Relaxed structures from a DFT study of Cl on O's site in amorphous Ga-Zn oxide (Ga:Zn = 2:1)

They can include metastable forms and reference structures, such as a clean host or a free molecule. Learned potentials proposed many of the starting structures, and made any amorphous part.

A periodic cell (ClGa48O95Zn24, charge +1), relaxed in r2SCAN:
168
Lattice="12.835 0 0 0 12.835 0 0 0 12.835" pbc="T T T"
O 1.142 12.738 0.047
Ga 5.15 1.981 0.149
Ga 9.189 7.993 0.071
O 1.39 9.969 0.264
Ga 10.93 3.268 0.36
O 9.258 3.77 0.387
O 3.687 8.185 0.418
O 6.823 2.575 0.54
O 9.405 9.82 0.643
O 11.559 12.132 0.57
O 8.986 0.294 0.662
O 2.969 5.334 0.819
O 5.64 5.947 0.837
Ga 1.818 1.33 0.877
O 10.886 7.247 0.86
Ga 3.235 9.898 0.877
O 0.727 7.026 1.036
O 3.504 2.078 1.105
Ga 0.245 11.168 1.163
O 5.987 0.246 1.472
Ga 7.6 1.178 1.532
Ga 4.097 6.801 1.538
O 8.55 6.997 1.539
O 12.021 9.791 1.938
Zn 10.621 0.39 2.02
O 11.125 2.501 2.038
Ga 6.881 6.592 2.038
Zn 1.576 5.584 2.081
Ga 0.066 8.214 2.272
Ga 10.228 10.011 2.304
O 1.081 1.664 2.554
Ga 10.15 6.898 2.612
O 5.556 7.827 2.556
O 3.65 10.584 2.557
O 0.037 4.742 2.753
O 1.062 11.658 2.786
O 4.979 3.867 2.898
Zn 5.019 12.061 2.911
O 8.155 2.153 2.958
Ga 12.657 2.966 3.002
O 9.816 11.659 2.959
Zn 3.718 2.379 3.099
Zn 9.594 3.426 3.14
O 3.16 6.372 3.156
O 1.565 8.699 3.247
Zn 6.769 3.509 3.39
O 9.596 8.646 3.373
O 7.252 5.458 3.463
O 11.868 7.282 3.471
O 10.227 5.259 3.56
Ga 2.16 10.38 3.674
Ga 0.531 0.278 3.76
O 4.471 0.818 3.849
O 11.559 0.603 3.899
Ga 5.672 9.037 3.921
O 6.179 10.826 3.939
Ga 4.073 4.97 4.03
O 2.709 3.682 4.184
Ga 12.128 5.678 4.346
Zn 2.062 7.358 4.529
Ga 10.14 12.029 4.744
O 12.604 3.087 4.854
O 7.072 8.091 4.857
Ga 8.725 8.94 4.971
Ga 6.769 6.226 5.063
O 6.617 2.797 5.225
O 9.63 3.109 5.181
O 1.01 5.693 5.222
O 4.357 9.066 5.182
Ga 5.395 1.371 5.338
O 8.673 10.774 5.325
O 1.318 0.566 5.354
Ga 1.372 3.828 5.401
O 4.978 5.904 5.351
O 2.155 10.651 5.439
Zn 11.194 1.899 5.597
Zn 9.633 5.007 5.55
Ga 6.955 11.364 5.558
O 11.48 11.291 5.723
O 9.485 0.61 5.829
Ga 8.192 2.041 5.851
O 6.82 0.33 5.968
O 11.291 5.804 6.072
O 7.95 5.567 6.299
Ga 3.947 10.55 6.259
O 4.257 12.367 6.291
Ga 2.853 0.702 6.362
O 4.04 2.145 6.371
O 2.481 7.468 6.384
Zn 4.407 7.547 6.417
O 9.571 8.41 6.465
O 12.583 8.615 6.586
Zn 0.129 12.299 6.568
Zn 11.011 9.741 6.748
Zn 1.471 9.335 6.883
O 5.995 10.609 7.018
O 1.856 3.97 7.158
Ga 1.913 5.878 7.22
O 11.859 0.983 7.259
Ga 11.95 7.054 7.254
Zn 9.956 0.015 7.618
O 8.09 2.874 7.669
O 3.069 10.112 7.838
Ga 7.47 4.66 7.876
Zn 9.009 7.315 7.865
O 5.591 7.515 7.916
Zn 5.775 12.46 7.852
O 1.96 0.54 7.984
Zn 4.74 2.99 7.972
O 0.516 11.061 8.055
O 5.678 4.622 8.304
O 0.492 6.381 8.321
Zn 6.056 9.292 8.466
O 10.437 11.01 8.463
Zn 1.865 2.532 8.574
O 10.827 7.635 8.61
O 8.02 12.575 8.571
O 3.029 6.231 8.703
Ga 2.312 11.632 8.683
O 5.963 1.446 8.764
O 8.261 5.97 8.915
Ga 4.852 6.167 8.941
Ga 11.862 1.41 9.036
Ga 7.848 1.596 9.042
O 10.046 1.356 9.204
O 4.224 12.209 9.274
Ga 12.076 11.07 9.369
O 3.537 2.503 9.471
O 7.797 9.672 9.527
Ga 8.828 11.176 9.486
O 0.171 2.696 9.623
Ga 1.469 6.797 9.852
Ga 4.535 1.078 9.963
O 12.294 12.738 10.207
Ga 11.335 7.959 10.303
O 5.22 9.349 10.385
O 2.028 11.096 10.445
O 2.234 8.248 10.641
O 12.276 9.64 10.553
Cl 1.963 4.741 10.749
Zn 8.177 6.518 10.735
Zn 3.999 10.887 10.691
O 4.91 6.377 10.775
O 8.093 2.005 10.85
O 12.689 6.929 11.017
Zn 9.698 0.951 11.104
O 9.62 11.818 11.059
O 9.856 7.511 11.235
Ga 6.898 9.418 11.179
Ga 1.227 9.66 11.239
Ga 0.166 3.333 11.335
Zn 4.067 8.016 11.345
O 7.283 4.881 11.394
O 5.021 0.736 11.679
O 11.541 1.941 11.948
Ga 12.36 0.225 12.02
Ga 5.601 5.214 11.994
O 7.457 7.913 12.008
Ga 7.933 3.346 12.087
O 4.658 3.599 12.056
O 7.181 10.97 12.139
O 12.056 4.536 12.429
O 1.424 2.772 12.608
O 4.146 10.947 12.585
Ga 8.886 11.42 12.704
Zn 5.691 12.002 12.716
Ga 2.999 3.792 12.794
Ga 12.249 6.409 12.751

A periodic cell (ClGa48O95Zn24, charge +1), relaxed in HSE06:
168
Lattice="12.835 0 0 0 12.835 0 0 0 12.835" pbc="T T T"
O 1.151 12.753 0.048
Ga 5.144 1.988 0.142
Ga 9.188 7.999 0.068
O 9.269 3.757 0.346
O 1.388 9.981 0.255
Ga 10.938 3.264 0.353
O 3.687 8.196 0.427
O 6.826 2.556 0.512
O 9.406 9.824 0.643
O 11.577 12.144 0.57
O 8.975 0.275 0.697
O 2.968 5.342 0.821
O 5.639 5.961 0.84
Ga 1.821 1.344 0.872
O 10.871 7.23 0.855
Ga 3.232 9.909 0.87
O 0.706 7.026 1.034
O 3.506 2.088 1.102
Ga 0.241 11.166 1.161
O 5.983 0.249 1.477
Ga 7.592 1.18 1.531
Ga 4.097 6.81 1.539
O 8.543 7.016 1.541
O 12.014 9.784 1.919
Zn 10.619 0.375 2.027
O 11.134 2.518 2.035
Ga 6.879 6.603 2.038
Zn 1.572 5.599 2.076
Ga 0.059 8.215 2.269
Ga 10.227 10.004 2.303
O 1.083 1.666 2.547
O 3.624 10.6 2.547
Ga 10.141 6.898 2.606
O 5.558 7.833 2.56
O 0.047 4.738 2.767
O 1.039 11.651 2.789
O 8.149 2.175 2.935
O 4.98 3.871 2.904
Zn 5.014 12.064 2.919
Ga 12.662 2.966 3.005
O 9.832 11.644 2.974
Zn 3.721 2.388 3.101
Zn 9.61 3.417 3.144
O 3.167 6.375 3.155
O 1.549 8.694 3.251
Zn 6.769 3.519 3.391
O 9.597 8.646 3.375
O 7.253 5.467 3.456
O 11.857 7.285 3.457
O 10.227 5.266 3.56
Ga 2.143 10.376 3.661
Ga 0.529 0.284 3.752
O 11.563 0.61 3.892
O 4.473 0.827 3.854
Ga 5.681 9.031 3.93
O 6.167 10.821 3.947
Ga 4.078 4.977 4.027
O 2.723 3.693 4.202
Ga 12.119 5.693 4.337
Zn 2.059 7.351 4.531
Ga 10.119 12.019 4.756
O 12.63 3.065 4.852
O 7.082 8.086 4.853
Ga 8.728 8.941 4.971
Ga 6.782 6.224 5.057
O 6.631 2.782 5.217
O 9.639 3.101 5.184
O 0.992 5.706 5.21
O 4.376 9.058 5.194
O 1.327 0.523 5.343
Ga 5.402 1.374 5.334
O 4.995 5.902 5.341
O 8.652 10.771 5.317
Ga 1.368 3.858 5.392
O 2.158 10.614 5.426
Zn 11.204 1.889 5.592
Zn 9.643 4.998 5.551
Ga 6.938 11.359 5.567
O 11.46 11.29 5.728
O 9.476 0.608 5.828
Ga 8.201 2.043 5.856
O 6.803 0.319 5.975
O 11.293 5.81 6.069
O 7.953 5.558 6.295
Ga 3.932 10.535 6.254
O 4.24 12.346 6.28
Ga 2.853 0.694 6.354
O 4.051 2.123 6.38
O 2.493 7.444 6.385
Zn 4.42 7.532 6.416
O 9.564 8.419 6.467
O 12.582 8.607 6.607
Zn 0.116 12.295 6.563
Zn 11.014 9.735 6.754
Zn 1.472 9.328 6.881
O 5.989 10.611 7.028
O 1.864 3.985 7.145
Ga 1.93 5.877 7.244
O 11.863 0.982 7.259
Ga 11.962 7.041 7.26
Zn 9.96 0.033 7.629
O 8.076 2.87 7.669
O 3.058 10.118 7.835
Zn 5.72 12.463 7.828
Ga 7.471 4.662 7.874
Zn 9.027 7.304 7.865
O 5.584 7.515 7.932
O 1.966 0.544 7.975
Zn 4.748 2.986 7.98
O 0.51 11.071 8.058
O 5.682 4.626 8.301
O 0.505 6.382 8.328
Zn 6.053 9.293 8.477
O 10.441 11.014 8.48
Zn 1.873 2.539 8.569
O 10.837 7.612 8.612
O 8.056 12.593 8.575
O 3.035 6.227 8.723
Ga 2.302 11.635 8.678
O 5.952 1.428 8.766
O 8.268 5.96 8.911
Ga 11.883 1.412 9.033
Ga 7.827 1.592 9.034
Ga 4.857 6.164 8.953
O 10.075 1.389 9.197
O 4.204 12.214 9.277
Ga 12.079 11.073 9.375
O 3.541 2.503 9.471
O 7.788 9.696 9.54
Ga 8.833 11.184 9.49
O 0.185 2.694 9.628
Ga 1.469 6.791 9.867
Ga 4.525 1.075 9.965
O 12.288 12.738 10.215
Ga 11.338 7.954 10.301
O 5.22 9.35 10.397
O 2.016 11.086 10.434
O 12.278 9.633 10.543
Zn 8.196 6.503 10.739
O 2.227 8.242 10.653
Zn 3.984 10.881 10.684
O 8.097 2.006 10.829
Cl 1.963 4.741 10.752
O 4.915 6.374 10.782
O 12.686 6.926 11.02
Zn 9.707 0.954 11.064
O 9.601 11.829 11.07
O 9.864 7.514 11.238
Ga 6.896 9.426 11.185
Ga 1.222 9.657 11.236
Ga 0.17 3.332 11.337
O 7.282 4.879 11.402
Zn 4.065 8.011 11.351
O 5.011 0.744 11.678
Ga 12.376 0.232 12.022
O 11.563 1.944 11.95
Ga 5.606 5.22 12.003
O 7.471 7.921 11.995
Ga 7.934 3.337 12.069
O 4.657 3.612 12.067
O 7.173 10.964 12.161
O 12.061 4.534 12.428
O 1.435 2.784 12.606
O 4.143 10.949 12.577
Ga 12.237 6.405 12.747
Ga 8.873 11.424 12.712
Zn 5.683 12.009 12.72
Ga 3.002 3.805 12.799

A periodic cell (ClGa48O95Zn24, charge -1), relaxed in r2SCAN:
168
Lattice="12.835 0 0 0 12.835 0 0 0 12.835" pbc="T T T"
Ga 12.213 6.388 0.095
Ga 9.171 8.045 0.098
O 1.434 10.025 0.238
O 6.641 2.57 0.438
Ga 10.874 3.266 0.4
O 9.169 3.659 0.448
O 3.748 8.273 0.398
O 9.006 0.373 0.627
Ga 1.827 1.7 0.617
O 9.374 9.885 0.647
O 11.645 12.174 0.569
O 2.929 5.422 0.686
O 5.624 5.967 0.865
O 10.845 7.307 0.937
Ga 3.279 9.979 0.879
O 3.551 1.912 1.126
O 0.706 7.079 1.161
Ga 0.287 11.191 1.155
Ga 7.54 1.23 1.472
Ga 4.036 6.817 1.478
O 8.518 7.033 1.563
O 6.253 12.796 1.606
Zn 10.63 0.414 1.999
Zn 1.599 5.53 2.031
O 12.042 9.825 1.966
O 11.076 2.51 2.09
Ga 6.851 6.623 2.063
Ga 10.236 10.046 2.285
O 1.043 1.786 2.386
Ga 0.063 8.252 2.401
O 5.535 7.844 2.581
O 3.67 10.566 2.603
Ga 10.104 6.944 2.666
O 0.015 4.81 2.768
O 1.116 11.674 2.765
O 8.12 2.209 2.889
O 4.994 3.86 2.878
Zn 5.067 12.044 2.943
Zn 3.724 2.363 3.011
Ga 12.639 3.034 2.974
O 9.837 11.689 2.957
Zn 9.569 3.454 3.145
O 3.165 6.356 3.133
Zn 6.77 3.523 3.379
O 1.548 8.701 3.402
O 9.561 8.704 3.372
O 7.269 5.466 3.458
Ga 0.62 0.382 3.629
O 10.213 5.295 3.605
O 11.8 7.351 3.563
Ga 2.172 10.397 3.715
O 4.511 0.83 3.85
O 11.634 0.566 3.89
Ga 4.09 4.963 4
Ga 5.675 9.01 3.965
O 6.171 10.786 4.024
O 2.74 3.669 4.178
Ga 12.125 5.732 4.375
Zn 2.088 7.3 4.617
Ga 10.219 12 4.737
O 12.649 3.067 4.831
O 7.096 8.068 4.895
Ga 8.739 8.951 5.005
Ga 6.822 6.192 5.081
O 6.686 2.816 5.23
O 9.681 3.071 5.165
O 0.998 5.712 5.17
O 4.346 9.006 5.221
O 1.401 0.548 5.254
Ga 5.46 1.401 5.303
O 5.025 5.864 5.338
O 8.71 10.779 5.346
Ga 1.387 3.882 5.372
O 2.172 10.641 5.494
Zn 11.266 1.852 5.565
Zn 9.715 4.954 5.608
Ga 6.994 11.368 5.586
O 11.534 11.207 5.72
O 9.551 0.575 5.821
O 6.875 0.345 5.947
Ga 8.248 2.01 5.853
O 11.355 5.76 6.155
Ga 2.921 0.675 6.286
O 8.015 5.53 6.303
Ga 3.99 10.519 6.273
O 4.318 12.328 6.279
O 4.103 2.123 6.361
Zn 4.466 7.476 6.427
O 2.555 7.304 6.51
O 9.622 8.396 6.468
Zn 0.226 12.242 6.498
O 12.696 8.464 6.682
Zn 11.142 9.621 6.729
Zn 1.544 9.259 6.972
O 6.036 10.592 7.038
O 1.876 3.924 7.132
O 11.931 0.917 7.216
Ga 12.119 6.891 7.42
Ga 2.055 5.773 7.466
Zn 10.033 12.756 7.59
O 8.171 2.842 7.663
O 2.015 0.47 7.901
Zn 4.803 3.006 7.935
Ga 7.578 4.634 7.896
Zn 9.118 7.298 7.885
O 5.613 7.506 7.937
O 3.134 10.066 7.858
Zn 5.807 12.445 7.858
O 0.548 11.015 8.047
O 5.796 4.587 8.318
Zn 1.917 2.454 8.529
Zn 6.082 9.282 8.498
O 10.473 10.95 8.475
O 8.033 12.524 8.544
O 0.626 6.245 8.552
O 6.014 1.428 8.737
O 10.919 7.57 8.656
Ga 2.344 11.589 8.674
O 3.174 5.861 8.918
O 8.256 6.016 8.92
Ga 11.907 1.379 8.989
Ga 7.918 1.545 9.02
Ga 4.978 6.124 8.981
O 10.085 1.245 9.158
O 4.232 12.221 9.284
O 3.584 2.54 9.41
Ga 12.114 11.014 9.382
Ga 8.864 11.158 9.498
O 0.334 2.513 9.635
O 7.814 9.664 9.552
Ga 4.559 1.104 9.918
Cl 10.893 4.371 10.056
O 12.296 12.693 10.197
Ga 1.579 6.33 10.278
Ga 11.402 7.858 10.369
O 5.224 9.417 10.386
O 2.058 10.982 10.418
O 12.317 9.57 10.554
O 2.226 8.073 10.66
Zn 4.013 10.944 10.744
O 8.131 1.985 10.82
O 5.115 6.54 10.769
Zn 8.234 6.523 10.764
Zn 9.769 0.972 11.106
O 9.613 11.826 11.071
Ga 12.693 3.443 11.183
O 12.691 6.868 11.214
Ga 1.266 9.529 11.22
Ga 6.893 9.468 11.205
O 9.854 7.573 11.264
Zn 4.065 8.068 11.294
O 7.306 4.894 11.424
O 4.994 0.919 11.662
O 4.422 3.907 11.847
Ga 2.603 4.611 11.884
Ga 12.429 0.27 11.991
O 11.499 1.943 11.967
Ga 5.633 5.312 12.001
O 7.458 7.962 12.035
Ga 7.896 3.306 12.063
O 7.123 11.064 12.098
O 1.478 3.062 12.211
O 4.168 11.076 12.62
Ga 8.812 11.491 12.704
Zn 5.664 12.22 12.723
O 1.214 0.131 12.801
Ga 4.868 2.369 12.779
O 12.137 4.514 12.759

A periodic cell (ClGa48O95Zn24, charge -1), relaxed in HSE06:
168
Lattice="12.835 0 0 0 12.835 0 0 0 12.835" pbc="T T T"
Ga 12.203 6.384 0.088
Ga 9.169 8.049 0.094
O 1.429 10.034 0.23
O 6.645 2.556 0.422
Ga 10.882 3.261 0.392
O 9.181 3.65 0.421
O 3.748 8.283 0.409
Ga 1.835 1.708 0.616
O 9.374 9.886 0.647
O 11.671 12.184 0.568
O 8.998 0.355 0.658
O 2.929 5.441 0.683
O 5.625 5.98 0.867
O 10.831 7.288 0.931
Ga 3.273 9.988 0.872
O 3.553 1.93 1.125
O 0.686 7.075 1.16
Ga 0.272 11.168 1.16
Ga 7.536 1.228 1.475
Ga 4.037 6.824 1.478
O 8.51 7.051 1.564
O 6.241 12.807 1.609
Zn 10.633 0.401 2.001
Zn 1.598 5.543 2.029
O 12.028 9.808 1.952
O 11.086 2.517 2.083
Ga 6.85 6.633 2.065
Ga 10.226 10.035 2.288
O 1.045 1.781 2.383
Ga 0.053 8.244 2.399
O 5.541 7.851 2.586
O 3.645 10.58 2.592
Ga 10.095 6.938 2.659
O 0.022 4.799 2.771
O 1.09 11.663 2.766
O 8.117 2.227 2.872
O 4.998 3.866 2.887
Zn 3.734 2.37 3.015
Ga 12.646 3.028 2.974
O 9.856 11.675 2.968
Zn 5.065 12.046 2.95
Zn 9.587 3.439 3.148
O 3.173 6.358 3.131
Zn 6.773 3.534 3.385
O 1.531 8.698 3.399
O 9.561 8.697 3.377
O 7.271 5.477 3.455
Ga 0.618 0.379 3.623
O 10.214 5.295 3.603
O 11.789 7.347 3.551
Ga 2.157 10.392 3.703
O 11.637 0.572 3.885
O 4.513 0.836 3.858
Ga 4.095 4.969 3.999
Ga 5.684 9.004 3.975
O 6.163 10.781 4.03
O 2.753 3.679 4.193
Ga 12.116 5.735 4.363
Zn 2.084 7.294 4.613
Ga 10.202 11.995 4.747
O 12.671 3.054 4.826
O 7.104 8.065 4.896
Ga 8.74 8.951 5.006
Ga 6.831 6.193 5.077
O 1.41 0.515 5.242
O 6.698 2.798 5.224
O 9.687 3.065 5.17
O 0.984 5.717 5.15
O 4.365 9.001 5.232
Ga 5.465 1.399 5.306
O 5.038 5.865 5.33
O 8.693 10.777 5.335
Ga 1.387 3.902 5.365
O 2.178 10.611 5.479
Zn 11.274 1.848 5.561
Zn 9.721 4.949 5.605
Ga 6.981 11.363 5.593
O 11.519 11.212 5.724
O 9.542 0.573 5.821
Ga 8.255 2.012 5.86
O 6.862 0.335 5.957
O 11.357 5.766 6.15
Ga 2.922 0.666 6.277
O 8.016 5.521 6.298
Ga 3.978 10.508 6.268
O 4.307 12.311 6.269
O 4.112 2.103 6.371
Zn 4.469 7.464 6.429
O 2.559 7.283 6.504
O 9.615 8.407 6.472
Zn 0.212 12.249 6.5
O 12.694 8.462 6.693
Zn 11.144 9.619 6.726
Zn 1.54 9.261 6.966
O 6.034 10.596 7.048
O 1.878 3.936 7.122
O 11.932 0.924 7.219
Ga 12.126 6.885 7.419
Ga 2.067 5.772 7.481
Zn 10.03 12.774 7.602
O 8.157 2.841 7.667
Zn 5.772 12.45 7.843
O 2.019 0.47 7.89
Zn 4.81 2.999 7.947
Ga 7.576 4.638 7.893
Zn 9.136 7.297 7.893
O 3.124 10.074 7.853
O 5.604 7.505 7.951
O 0.541 11.024 8.049
O 5.798 4.592 8.315
Zn 1.923 2.458 8.523
Zn 6.079 9.283 8.505
O 10.474 10.96 8.491
O 0.633 6.247 8.55
O 8.059 12.541 8.55
O 6.007 1.416 8.746
O 10.931 7.559 8.659
Ga 2.336 11.593 8.667
O 3.179 5.863 8.926
O 8.263 6.008 8.917
Ga 11.922 1.38 8.992
Ga 7.902 1.545 9.021
Ga 4.979 6.122 8.99
O 10.106 1.269 9.152
O 4.218 12.226 9.284
O 3.587 2.534 9.41
Ga 12.115 11.019 9.385
Ga 8.867 11.17 9.504
O 0.349 2.501 9.643
O 7.807 9.688 9.562
Ga 4.551 1.099 9.923
Cl 10.938 4.371 10.039
O 12.29 12.691 10.204
Ga 1.572 6.337 10.282
Ga 11.401 7.862 10.37
O 5.224 9.415 10.396
O 2.05 10.975 10.405
O 12.318 9.57 10.548
O 2.221 8.073 10.672
Zn 4.001 10.937 10.733
O 8.14 1.994 10.809
O 5.111 6.53 10.776
Zn 8.239 6.512 10.766
Zn 9.78 0.979 11.08
O 9.596 11.839 11.081
Ga 12.707 3.442 11.184
O 12.686 6.876 11.215
Ga 1.261 9.53 11.215
Ga 6.892 9.475 11.208
O 9.857 7.573 11.265
Zn 4.064 8.061 11.303
O 7.301 4.89 11.436
O 4.988 0.921 11.663
O 4.422 3.912 11.862
Ga 2.606 4.617 11.893
Ga 12.45 0.278 11.99
O 11.51 1.942 11.965
Ga 5.632 5.312 12.011
O 7.468 7.97 12.023
Ga 7.896 3.302 12.059
O 7.12 11.058 12.115
O 1.478 3.078 12.224
O 4.163 11.073 12.608
O 12.13 4.516 12.75
Ga 8.805 11.492 12.711
Zn 5.656 12.217 12.73
O 1.233 0.154 12.781
Ga 4.87 2.368 12.777
